Relaxed structures from a DFT study of Mo on Al's site in Al7BN8 (Cm)

They can include metastable forms and reference structures, such as a clean host or a free molecule. Learned potentials proposed many of the starting structures, and made any amorphous part.

A periodic cell (Al104B15MoN120, charge -1, atomic moments summing to 1.6 μB), relaxed in r2SCAN:
240
Lattice="9.7746 -9.1373 5.2844 -9.7746 -9.1373 -5.2844 4.8652 -9.1373 -10.5552" pbc="T T T"
Al 0.059 -22.85 -13.135
Al 0.054 -19.782 -13.136
N -1.855 -19.706 -13.085
Al -4.804 -16.723 -13.134
Al 0.05 -16.732 -13.084
Al 0.017 -13.696 -13.14
N -1.828 -16.977 -12.793
N 0.81 -21.317 -12.29
N 0.653 -18.277 -12.264
N -4.232 -15.212 -12.266
Al -2.375 -15.188 -12.334
N 0.817 -15.206 -12.274
B -2.452 -18.283 -12.191
N 2.973 -21.315 -10.679
N 2.97 -15.22 -10.674
N -1.927 -18.316 -10.605
Al -0.027 -18.281 -10.551
Al -4.89 -15.219 -10.561
Al 4.866 -15.223 -10.552
Al -0.023 -12.168 -10.556
N -1.92 -12.147 -10.647
N 3.137 -24.359 -10.54
Al 0.118 -21.319 -10.533
N 3.126 -18.268 -10.535
N -1.77 -15.2 -10.546
Al 0.098 -15.212 -10.529
N 3.125 -12.175 -10.539
Al 2.475 -16.778 -9.653
Al -2.4 -16.704 -9.661
Al -2.404 -13.719 -9.652
Al 2.493 -10.679 -9.651
N 5.479 -25.902 -9.627
Al 2.498 -22.874 -9.645
N 5.49 -22.809 -9.63
N 0.609 -19.774 -9.632
Al 2.489 -19.763 -9.647
N 5.483 -19.814 -9.631
N 0.594 -16.771 -9.643
N -4.284 -16.721 -9.638
N 5.486 -16.719 -9.635
N -4.286 -13.716 -9.637
N 0.603 -13.666 -9.635
Al 2.481 -13.662 -9.649
N 5.486 -13.725 -9.637
N 0.612 -10.673 -9.638
N 5.488 -10.631 -9.635
Al 4.963 -22.845 -7.854
Al 0.063 -19.809 -7.857
Al 4.947 -19.774 -7.853
Al 4.942 -16.753 -7.859
Al 0.057 -16.734 -7.865
Al 9.833 -16.736 -7.851
Al -4.821 -13.686 -7.864
Al 0.058 -13.706 -7.862
Al 4.946 -13.688 -7.86
Al -4.83 -10.663 -7.866
Al 4.955 -10.662 -7.852
Al 0.069 -10.637 -7.863
N 3.034 -22.965 -7.798
N 7.914 -19.875 -7.79
Al 9.826 -19.801 -7.849
N 3.027 -19.665 -7.802
N 3.024 -16.87 -7.812
N -1.859 -16.617 -7.803
N 7.914 -16.614 -7.796
N -1.859 -13.819 -7.798
N 7.915 -13.835 -7.797
N 3.028 -13.572 -7.807
N -6.744 -10.798 -7.83
N 3.033 -10.775 -7.804
N -1.848 -10.52 -7.799
N 3.036 -7.482 -7.791
N 7.899 -22.581 -7.722
N 0.655 -21.317 -6.992
Al 2.497 -21.319 -6.987
N 5.688 -21.292 -7.003
B 7.339 -21.289 -6.982
N 10.415 -21.316 -6.989
N 0.809 -18.269 -7.022
B 2.444 -18.273 -7.005
N 5.534 -18.257 -6.993
Al 7.376 -18.254 -6.973
N 10.587 -18.267 -7.007
N -4.073 -15.221 -7.018
B -2.441 -15.222 -7.004
N 0.647 -15.221 -7.003
Al 2.488 -15.223 -6.999
N 5.7 -15.222 -7.018
B 7.336 -15.223 -7.003
N 10.425 -15.225 -6.99
B -7.322 -12.183 -7.014
N -4.236 -12.172 -6.999
Al -2.393 -12.169 -6.986
N 0.814 -12.172 -7.021
B 2.448 -12.167 -7.005
N 5.536 -12.182 -6.992
Al 7.38 -12.19 -6.978
N -4.052 -9.13 -7.037
B -2.435 -9.13 -7.011
N 0.653 -9.13 -6.988
Al 2.498 -9.129 -6.978
N 5.689 -9.143 -6.987
N 2.971 -18.273 -5.416
N 12.756 -18.267 -5.398
N -1.915 -15.225 -5.403
N 7.866 -15.225 -5.398
N -6.792 -12.195 -5.413
N 2.971 -12.171 -5.417
N -1.923 -9.124 -5.393
N 2.978 -6.087 -5.394
N 3.126 -21.318 -5.26
Al 5.005 -21.307 -5.256
Al 0.117 -18.271 -5.264
Al 4.873 -18.262 -5.279
Al -0.017 -15.223 -5.287
N 3.127 -15.223 -5.277
Al 5.005 -15.223 -5.262
Al 9.768 -15.224 -5.271
Al -4.895 -12.181 -5.28
N -1.755 -12.175 -5.261
Al 0.12 -12.173 -5.266
Al 4.872 -12.182 -5.278
N -6.583 -9.224 -5.346
Al -4.733 -9.169 -5.287
Al -0.017 -9.126 -5.274
Al 0.112 -6.089 -5.253
N 8.018 -18.256 -5.247
Al 9.896 -18.263 -5.25
N 8.014 -12.19 -5.246
N 3.124 -9.134 -5.247
Al 5 -9.137 -5.24
N 0.605 -19.817 -4.364
Al 2.486 -19.828 -4.38
N 5.486 -19.756 -4.355
Al 7.37 -19.744 -4.356
Al -2.396 -16.781 -4.37
N 5.499 -16.765 -4.362
Al 7.378 -16.77 -4.359
N 0.603 -16.722 -4.374
Al 2.485 -16.718 -4.391
N 10.393 -16.718 -4.35
Al 12.281 -16.711 -4.36
N -4.276 -13.679 -4.362
Al -2.395 -13.667 -4.372
N 0.601 -13.722 -4.376
Al 2.481 -13.724 -4.402
N 5.498 -13.679 -4.361
Al 7.377 -13.68 -4.36
N -4.259 -10.697 -4.355
Al -2.387 -10.69 -4.361
Al -7.275 -10.638 -4.378
N 0.603 -10.628 -4.358
Al 2.487 -10.625 -4.361
N -4.354 -7.607 -4.356
Al -2.435 -7.577 -4.36
N 0.608 -7.633 -4.355
Al 2.49 -7.64 -4.364
N 0.607 -4.541 -4.358
Al 2.491 -4.533 -4.37
N 10.385 -13.728 -4.349
N 5.479 -10.693 -4.343
Al 7.363 -10.717 -4.332
Mo -7.025 -7.517 -4.229
Al 0.073 -16.755 -2.589
Al 9.849 -16.755 -2.574
Al 4.948 -16.731 -2.583
N 3.039 -16.644 -2.575
N 3.032 -13.793 -2.594
Al 0.065 -13.684 -2.592
Al 4.948 -13.716 -2.583
Al 9.843 -13.692 -2.572
Al 0.076 -10.67 -2.575
Al 4.945 -10.651 -2.566
Al 0.063 -7.598 -2.581
Al 4.957 -7.621 -2.578
Al 0.071 -4.575 -2.579
N -1.845 -16.872 -2.53
N 7.932 -16.867 -2.516
N -1.849 -13.572 -2.53
N 7.924 -13.581 -2.513
N -1.838 -10.781 -2.521
N 7.918 -10.794 -2.5
N 3.029 -10.533 -2.511
N 3.039 -7.736 -2.519
N -1.859 -7.483 -2.526
N -1.841 -4.687 -2.518
N 3.035 -4.446 -2.524
N 0.805 -15.216 -1.771
B 2.446 -15.179 -1.786
N 0.659 -18.268 -1.727
Al 2.496 -18.274 -1.739
Al -2.371 -15.223 -1.705
N 5.545 -15.225 -1.709
Al 7.38 -15.225 -1.695
N 10.589 -15.223 -1.723
B 12.228 -15.225 -1.709
B -2.426 -12.181 -1.719
N 0.66 -12.182 -1.717
Al 2.501 -12.195 -1.685
N 5.701 -12.184 -1.726
B 7.335 -12.182 -1.703
Al -2.381 -9.137 -1.704
N 0.818 -9.13 -1.737
B 2.452 -9.138 -1.716
N 5.54 -9.134 -1.712
Al 7.381 -9.133 -1.703
B -2.434 -6.073 -1.711
N 0.656 -6.088 -1.715
Al 2.498 -6.092 -1.705
Al -2.389 -3.04 -1.707
N 0.821 -3.041 -1.741
N 2.994 -15.09 -0.347
N 7.868 -12.183 -0.111
N 2.979 -9.136 -0.119
Al 0.029 -18.258 0.001
Al 0.168 -15.22 0.02
Al 4.847 -15.19 0.014
N 8.003 -15.23 0.04
Al 0.015 -12.184 0.007
N 3.13 -12.197 0.047
Al 4.998 -12.177 0.033
Al 9.764 -12.18 0.006
Al 0.137 -9.134 0.024
Al 4.878 -9.136 0.005
N 8.016 -9.134 0.024
N 3.137 -6.092 0.021
Al 5.014 -6.089 0.024
Al 0.135 -3.037 0.018
N 5.505 -13.712 0.931
Al 7.374 -13.73 0.926
Al 2.501 -10.702 0.925
N 5.501 -10.628 0.926
Al 7.379 -10.626 0.916
Al 2.501 -7.582 0.914
N 5.497 -7.637 0.923
Al 2.502 -4.6 0.912
Al 2.528 -13.757 0.968
Al 9.845 -10.642 2.702
N 7.931 -10.532 2.759
B 7.353 -9.129 3.563

A periodic cell (Al104B15MoN120, charge -3, atomic moments summing to 1.7 μB), relaxed in r2SCAN:
240
Lattice="9.7746 -9.1373 5.2844 -9.7746 -9.1373 -5.2844 4.8652 -9.1373 -10.5552" pbc="T T T"
Al -0.049 -16.749 -13.151
Al -0.022 -13.714 -13.17
Al 0.064 -22.854 -13.138
N -1.849 -19.765 -13.071
Al 0.052 -19.796 -13.143
Al -4.797 -16.756 -13.115
N -1.892 -17.077 -12.856
Al -2.366 -15.248 -12.454
N 0.828 -21.328 -12.295
N 0.638 -18.272 -12.292
N -4.232 -15.224 -12.28
N 0.8 -15.229 -12.311
B -2.455 -18.302 -12.214
N 2.982 -21.314 -10.681
N 2.96 -15.232 -10.692
N -1.928 -18.333 -10.586
Al -0.036 -18.281 -10.571
Al -4.881 -15.226 -10.576
N -1.782 -15.22 -10.602
Al 0.083 -15.229 -10.569
Al -0.036 -12.18 -10.572
N 3.115 -12.189 -10.555
N -1.93 -12.145 -10.641
N 3.1 -24.358 -10.533
Al 0.133 -21.317 -10.54
N 3.119 -18.262 -10.545
Al 2.497 -19.76 -9.656
N 0.588 -16.773 -9.652
Al 2.467 -16.777 -9.657
Al -2.401 -16.714 -9.688
Al -2.404 -13.74 -9.688
N 0.589 -13.684 -9.657
Al 2.469 -13.678 -9.668
N 0.599 -10.685 -9.65
Al 2.48 -10.688 -9.673
N 5.384 -25.932 -9.605
Al 2.501 -22.869 -9.644
N 5.477 -22.818 -9.644
N 0.622 -19.769 -9.644
N 5.477 -19.807 -9.635
N -4.286 -16.726 -9.645
N 5.48 -16.718 -9.635
N -4.288 -13.722 -9.644
N 5.482 -13.738 -9.639
N 5.48 -10.654 -9.634
Al 4.975 -22.852 -7.862
Al 0.077 -19.805 -7.869
Al 4.945 -19.771 -7.856
Al 9.817 -19.808 -7.86
Al 4.94 -16.754 -7.859
Al 0.056 -16.732 -7.874
Al 9.837 -16.739 -7.859
Al -4.818 -13.687 -7.867
Al 0.057 -13.713 -7.878
Al 4.941 -13.698 -7.862
Al -4.846 -10.657 -7.851
Al 4.942 -10.68 -7.856
Al 0.062 -10.642 -7.872
N 3.039 -22.963 -7.799
N 7.909 -19.854 -7.789
N 3.029 -19.66 -7.805
N 3.023 -16.868 -7.811
N -1.859 -16.61 -7.816
N 7.918 -16.614 -7.797
N 7.918 -13.854 -7.792
N -1.86 -13.829 -7.819
N 3.025 -13.589 -7.839
N -6.757 -10.82 -7.807
N 3.02 -10.766 -7.845
N -1.851 -10.523 -7.799
N 3.026 -7.484 -7.775
N 7.869 -22.542 -7.723
N 0.67 -21.313 -6.999
Al 2.51 -21.317 -6.986
N 5.671 -21.287 -7.003
B 7.329 -21.289 -6.988
N 10.399 -21.331 -7.005
N 0.812 -18.266 -7.026
B 2.444 -18.268 -7.001
N 5.528 -18.257 -6.989
N 10.571 -18.276 -7.012
Al 7.373 -18.246 -6.97
N -4.067 -15.219 -7.021
B -2.435 -15.223 -7.015
N 0.648 -15.223 -7.005
Al 2.491 -15.219 -6.991
N 5.703 -15.233 -7.021
B 7.347 -15.233 -7.005
N 10.434 -15.23 -6.999
B -7.315 -12.183 -7.012
N -4.233 -12.174 -6.998
Al -2.39 -12.178 -6.993
N 0.798 -12.177 -7.045
N 5.529 -12.196 -6.993
Al 7.372 -12.214 -6.965
B 2.449 -12.145 -7.034
N 5.667 -9.181 -6.974
N -4.042 -9.127 -7.032
B -2.435 -9.132 -7.007
N 0.653 -9.14 -6.991
Al 2.499 -9.138 -6.978
N 2.958 -12.139 -5.54
N 2.964 -18.264 -5.41
N 12.735 -18.281 -5.414
N -1.904 -15.224 -5.406
N 7.897 -15.244 -5.405
N -6.795 -12.218 -5.405
N -1.909 -9.127 -5.393
N 2.983 -6.088 -5.401
N 3.123 -21.313 -5.253
Al 5.002 -21.307 -5.254
Al 0.123 -18.272 -5.267
Al 4.865 -18.261 -5.274
Al 9.891 -18.27 -5.253
Al -0.002 -15.224 -5.281
N 3.134 -15.208 -5.262
Al 5.021 -15.22 -5.257
Al 9.793 -15.236 -5.274
Al -4.897 -12.178 -5.277
N -1.74 -12.184 -5.269
Al 0.136 -12.183 -5.272
Al 4.856 -12.205 -5.268
N -6.556 -9.31 -5.296
Al -4.742 -9.177 -5.278
Al -9.76 -9.14 -5.28
Al -0.004 -9.136 -5.272
Al 0.112 -6.093 -5.261
N 8.011 -18.262 -5.243
N 8.036 -12.188 -5.246
Al 4.994 -9.154 -5.235
N 3.117 -9.142 -5.242
N 0.609 -19.818 -4.365
Al 2.489 -19.822 -4.356
Al -2.397 -16.782 -4.381
N 5.498 -16.772 -4.36
Al 7.379 -16.772 -4.358
N 0.598 -16.728 -4.364
Al 2.483 -16.702 -4.36
Al 12.294 -16.723 -4.352
N -4.262 -13.68 -4.361
Al -2.375 -13.669 -4.364
N 0.629 -13.73 -4.375
N 5.583 -13.691 -4.416
Al 7.424 -13.69 -4.375
N 10.391 -13.729 -4.353
Al 2.515 -13.642 -4.447
N -4.229 -10.706 -4.353
Al -2.368 -10.697 -4.363
N 0.617 -10.641 -4.358
N -4.358 -7.577 -4.41
Al -2.449 -7.571 -4.381
N 0.612 -7.633 -4.361
Al 2.496 -7.638 -4.365
Mo -7.094 -7.382 -4.449
N 0.613 -4.547 -4.362
Al 2.498 -4.54 -4.371
N 5.475 -19.757 -4.347
Al 7.36 -19.747 -4.349
N 10.399 -16.733 -4.349
Al -7.276 -10.652 -4.34
Al 2.51 -10.654 -4.343
N 5.466 -10.708 -4.335
Al 7.357 -10.727 -4.326
N 3.27 -13.171 -2.904
Al 0.028 -16.81 -2.585
Al 9.854 -16.762 -2.575
N 3.044 -16.735 -2.56
Al 4.945 -16.722 -2.576
Al 0.148 -13.726 -2.572
Al 9.857 -13.691 -2.575
Al 4.992 -13.621 -2.646
Al 0.087 -10.675 -2.574
Al 4.916 -10.659 -2.563
Al 0.054 -7.596 -2.59
Al 4.955 -7.614 -2.585
Al 0.065 -4.584 -2.585
N -1.874 -16.896 -2.539
N 7.939 -16.867 -2.519
N -1.808 -13.585 -2.528
N 7.955 -13.575 -2.521
N -1.827 -10.784 -2.521
N 7.943 -10.784 -2.502
N 3.008 -10.386 -2.475
N 3.041 -7.688 -2.526
N -1.865 -7.485 -2.548
N -1.845 -4.696 -2.535
N 3.04 -4.447 -2.529
N 5.557 -15.181 -1.778
N 0.632 -18.314 -1.725
N 0.754 -15.319 -1.732
Al -2.36 -15.228 -1.71
Al 7.386 -15.211 -1.72
N 10.592 -15.226 -1.728
B 12.233 -15.237 -1.711
B -2.406 -12.187 -1.721
N 0.681 -12.184 -1.713
B 7.355 -12.152 -1.694
Al 2.53 -12.085 -1.702
N 5.77 -12.145 -1.714
Al -2.394 -9.132 -1.719
N 0.803 -9.113 -1.74
B 2.46 -9.104 -1.734
N 5.541 -9.128 -1.721
Al 7.381 -9.13 -1.716
B -2.454 -6.094 -1.742
N 0.654 -6.091 -1.718
Al 2.498 -6.075 -1.704
Al -2.404 -3.057 -1.722
N 0.816 -3.062 -1.742
Al 2.476 -18.283 -1.647
B 2.286 -15.799 -1.393
N 3.073 -14.93 -0.518
Al 4.872 -15.135 -0.053
N 7.899 -12.172 -0.108
N 2.977 -9.108 -0.104
Al 0.126 -15.256 0.042
N 8.004 -15.225 0.021
Al 0.026 -12.189 0.001
N 3.135 -12.154 0.048
Al 5.001 -12.161 0.016
Al 9.783 -12.18 0.002
Al 0.131 -9.128 0.015
Al 4.873 -9.127 -0.003
N 8.02 -9.132 0.013
Al -0.009 -6.09 -0.004
N 3.137 -6.09 0.023
Al 5.015 -6.082 0.019
Al 0.131 -3.05 0.015
Al 2.537 -13.759 0.935
N 5.521 -13.686 0.913
Al 7.381 -13.721 0.91
Al 2.498 -10.678 0.929
N 5.506 -10.614 0.919
Al 7.382 -10.624 0.909
Al 2.498 -7.575 0.918
N 5.5 -7.63 0.914
Al 2.498 -4.605 0.916
Al 9.837 -10.671 2.698
N 7.919 -10.549 2.748
B 7.335 -9.14 3.56

A periodic cell (Al104B15MoN120, charge -2, atomic moments summing to 2.5 μB), relaxed in r2SCAN:
240
Lattice="9.7746 -9.1373 5.2844 -9.7746 -9.1373 -5.2844 4.8652 -9.1373 -10.5552" pbc="T T T"
Al -0.018 -13.712 -13.16
Al 0.061 -22.853 -13.135
Al 0.06 -19.793 -13.134
N -1.844 -19.741 -13.07
Al -4.796 -16.742 -13.123
Al 0.013 -16.748 -13.095
N -1.84 -17.057 -12.78
Al -2.361 -15.223 -12.398
N 0.828 -21.328 -12.292
N 0.658 -18.284 -12.268
N -4.228 -15.22 -12.271
N 0.812 -15.217 -12.289
B -2.435 -18.309 -12.186
N 2.983 -21.315 -10.677
N 2.967 -15.226 -10.682
N -1.924 -18.336 -10.572
Al -0.03 -18.286 -10.555
Al -4.883 -15.225 -10.569
N -1.777 -15.209 -10.572
Al 4.862 -15.225 -10.555
Al -0.032 -12.177 -10.568
N 3.12 -12.182 -10.55
N -1.928 -12.143 -10.639
N 3.119 -24.362 -10.542
Al 0.133 -21.318 -10.534
N 3.128 -18.263 -10.535
Al 0.089 -15.222 -10.547
Al 2.499 -19.76 -9.65
Al 2.473 -16.776 -9.654
Al -2.399 -16.711 -9.674
Al -2.406 -13.73 -9.671
Al 2.476 -13.671 -9.66
Al 2.484 -10.682 -9.667
N 5.439 -25.91 -9.624
Al 2.502 -22.871 -9.645
N 5.483 -22.816 -9.639
N 0.624 -19.774 -9.634
N 5.481 -19.811 -9.632
N 0.593 -16.773 -9.647
N -4.283 -16.724 -9.64
N 5.483 -16.718 -9.633
N -4.29 -13.72 -9.639
N 0.597 -13.676 -9.648
N 5.485 -13.731 -9.638
N 0.601 -10.679 -9.647
N 5.487 -10.644 -9.635
Al 4.974 -22.85 -7.855
Al 0.074 -19.81 -7.863
Al 4.947 -19.771 -7.854
Al 9.818 -19.807 -7.856
Al 4.939 -16.752 -7.86
Al 0.057 -16.732 -7.871
Al 9.833 -16.74 -7.857
Al -4.82 -13.687 -7.864
Al 0.059 -13.706 -7.873
Al 4.944 -13.691 -7.861
Al -4.831 -10.662 -7.86
Al 4.947 -10.67 -7.855
Al 0.061 -10.637 -7.868
N 3.039 -22.965 -7.8
N 7.91 -19.858 -7.788
N 3.029 -19.66 -7.8
N 3.022 -16.869 -7.808
N -1.857 -16.61 -7.807
N 7.915 -16.614 -7.798
N -1.859 -13.823 -7.809
N 7.918 -13.846 -7.793
N 3.029 -13.581 -7.83
N -6.746 -10.823 -7.834
N 3.024 -10.762 -7.837
N -1.858 -10.517 -7.797
N 3.035 -7.482 -7.786
N 7.872 -22.545 -7.711
N 0.664 -21.317 -6.993
Al 2.505 -21.321 -6.989
N 5.673 -21.287 -7.002
B 7.332 -21.288 -6.985
N 10.403 -21.328 -7.002
N 0.811 -18.268 -7.025
B 2.442 -18.268 -7.006
N 5.527 -18.254 -6.988
N 10.577 -18.273 -7.008
Al 7.371 -18.248 -6.972
N -4.069 -15.218 -7.019
B -2.437 -15.222 -7.011
N 0.648 -15.221 -7.006
Al 2.491 -15.215 -6.997
N 5.702 -15.228 -7.021
B 7.343 -15.231 -7.006
N 10.428 -15.23 -6.996
B -7.318 -12.2 -7.013
N -4.235 -12.173 -6.996
Al -2.392 -12.174 -6.988
N 0.802 -12.171 -7.038
N 5.535 -12.187 -6.996
Al 7.377 -12.204 -6.969
B 2.453 -12.143 -7.025
N 5.682 -9.167 -6.98
N -4.06 -9.122 -7.032
B -2.44 -9.126 -7.006
N 0.65 -9.133 -6.99
Al 2.498 -9.132 -6.979
N 2.965 -12.137 -5.52
N 2.965 -18.266 -5.406
N 12.749 -18.272 -5.41
N -1.908 -15.223 -5.405
N 7.884 -15.241 -5.404
N -6.796 -12.21 -5.409
N -1.92 -9.124 -5.393
N 2.983 -6.088 -5.399
N 3.124 -21.319 -5.259
Al 5.003 -21.309 -5.254
Al 0.115 -18.278 -5.272
Al 4.866 -18.26 -5.275
Al 9.886 -18.267 -5.25
Al -0.01 -15.22 -5.289
N 3.128 -15.209 -5.267
Al 5.013 -15.214 -5.261
Al 9.78 -15.232 -5.273
Al -4.898 -12.179 -5.276
N -1.747 -12.18 -5.264
Al 0.13 -12.175 -5.271
Al 4.864 -12.194 -5.276
N -6.58 -9.272 -5.337
Al -4.755 -9.175 -5.278
Al -9.75 -9.135 -5.278
Al -0.011 -9.13 -5.271
Al 0.106 -6.092 -5.256
N 8.006 -18.255 -5.243
N 8.035 -12.188 -5.247
N 3.121 -9.133 -5.246
Al 4.998 -9.145 -5.239
N 0.607 -19.819 -4.364
Al 2.486 -19.831 -4.378
N 5.478 -19.755 -4.352
Al 7.362 -19.744 -4.352
Al -2.402 -16.78 -4.383
N 5.479 -16.766 -4.351
Al 7.369 -16.768 -4.355
N 0.593 -16.729 -4.376
Al 2.471 -16.704 -4.389
Al 12.284 -16.72 -4.355
N -4.266 -13.679 -4.359
Al -2.38 -13.669 -4.365
N 0.62 -13.728 -4.381
N 5.568 -13.684 -4.409
Al 7.414 -13.686 -4.374
N 10.391 -13.732 -4.35
Al 2.51 -13.646 -4.446
N -4.246 -10.701 -4.352
Al -2.379 -10.693 -4.362
Al -7.27 -10.632 -4.351
N 0.613 -10.635 -4.358
Al 2.503 -10.638 -4.352
N -4.371 -7.592 -4.375
Al -2.451 -7.574 -4.369
N 0.609 -7.631 -4.357
Al 2.492 -7.637 -4.364
N 0.61 -4.545 -4.359
Al 2.494 -4.541 -4.371
N 10.396 -16.727 -4.349
N 5.468 -10.701 -4.337
Al 7.358 -10.73 -4.32
Mo -7.062 -7.436 -4.247
N 3.213 -13.3 -2.842
Al 0.027 -16.814 -2.606
Al 9.846 -16.757 -2.573
Al 4.943 -16.713 -2.568
Al 0.131 -13.704 -2.588
Al 9.85 -13.693 -2.572
Al 4.978 -13.626 -2.64
Al 0.086 -10.672 -2.574
Al 4.924 -10.648 -2.564
Al 0.056 -7.595 -2.585
Al 4.955 -7.613 -2.583
Al 0.063 -4.583 -2.583
N -1.867 -16.888 -2.539
N 7.926 -16.863 -2.515
N 2.997 -16.687 -2.541
N -1.81 -13.589 -2.527
N 7.942 -13.576 -2.517
N -1.828 -10.787 -2.521
N 7.937 -10.786 -2.496
N 3.013 -10.412 -2.484
N 3.041 -7.698 -2.524
N -1.865 -7.485 -2.537
N -1.847 -4.692 -2.53
N 3.036 -4.446 -2.524
N 0.794 -15.311 -1.76
N 5.533 -15.181 -1.751
N 0.649 -18.301 -1.728
Al 2.487 -18.345 -1.704
Al -2.37 -15.227 -1.712
Al 7.371 -15.208 -1.708
N 10.59 -15.224 -1.724
B 12.232 -15.232 -1.709
B -2.408 -12.184 -1.715
N 0.675 -12.183 -1.713
B 7.347 -12.154 -1.694
Al 2.525 -12.102 -1.707
N 5.755 -12.147 -1.718
Al -2.378 -9.139 -1.707
N 0.807 -9.116 -1.739
B 2.46 -9.116 -1.735
N 5.542 -9.125 -1.717
Al 7.38 -9.129 -1.71
B -2.445 -6.083 -1.724
N 0.654 -6.088 -1.716
Al 2.496 -6.082 -1.702
Al -2.402 -3.052 -1.716
N 0.818 -3.056 -1.743
B 2.316 -15.598 -1.619
N 2.995 -15.054 -0.479
N 7.885 -12.176 -0.104
N 2.978 -9.122 -0.108
Al 0.134 -15.231 0.038
Al 4.835 -15.171 -0.028
N 7.995 -15.227 0.03
Al 0.026 -12.185 0.003
N 3.129 -12.19 0.046
Al 4.997 -12.171 0.016
Al 9.771 -12.184 0.006
Al 0.14 -9.129 0.019
Al 4.874 -9.132 -0.001
N 8.016 -9.134 0.019
N 3.138 -6.09 0.023
Al 5.014 -6.083 0.021
Al 0.134 -3.045 0.018
N 5.499 -13.705 0.912
Al 7.367 -13.725 0.916
Al 2.502 -10.697 0.928
N 5.5 -10.623 0.921
Al 7.376 -10.626 0.912
Al 2.499 -7.58 0.914
N 5.496 -7.632 0.916
Al 2.499 -4.603 0.916
Al 2.53 -13.78 0.955
Al 9.833 -10.667 2.699
N 7.921 -10.541 2.753
B 7.339 -9.139 3.563
